Relaxed crystal structures

LiAg2SbS4 (I-4), relaxed in r2SCAN+rVV10:
{"group": "I-4", "cell": {"a": 5.743, "c": 11.081}, "sites": [["Ag", "2a", 0, 0, 0], ["Ag", "2c", 0, 0.5, 0.25], ["Li", "2d", 0, 0.5, 0.75], ["Sb", "2b", 0, 0, 0.5], ["S", "8g", 0.274, 0.2551, 0.125]]}

KLiAgSbSe4 (I-4), relaxed in r2SCAN+rVV10:
{"group": "I-4", "cell": {"a": 7.096, "c": 8.681}, "sites": [["K", "2a", 0, 0, 0], ["Sb", "2b", 0, 0, 0.5], ["Ag", "2c", 0, 0.5, 0.25], ["Li", "2d", 0, 0.5, 0.75], ["Se", "8g", 0.2081, 0.1994, 0.3363]]}

KLiAgSbSe2S2 (C2), relaxed in r2SCAN+rVV10:
{"group": "I2", "cell": {"a": 6.93, "b": 8.537, "c": 6.928, "beta": 91.08}, "sites": [["K", "2a", 0, 0, 0], ["Sb", "2a", 0, 0.5009, 0], ["Ag", "2b", 0.5, 0.2659, 0], ["Li", "2b", 0.5, 0.7805, 0], ["S", "4c", 0.1929, 0.3429, 0.2035], ["Se", "4c", 0.7866, 0.6654, 0.2004]]}

RbNaAgSbSe4 (I-4), relaxed in r2SCAN+rVV10:
{"group": "I-4", "cell": {"a": 7.427, "c": 8.684}, "sites": [["Rb", "2a", 0, 0, 0], ["Sb", "2b", 0, 0, 0.5], ["Ag", "2c", 0, 0.5, 0.25], ["Na", "2d", 0, 0.5, 0.75], ["Se", "8g", 0.1838, 0.2099, 0.3399]]}
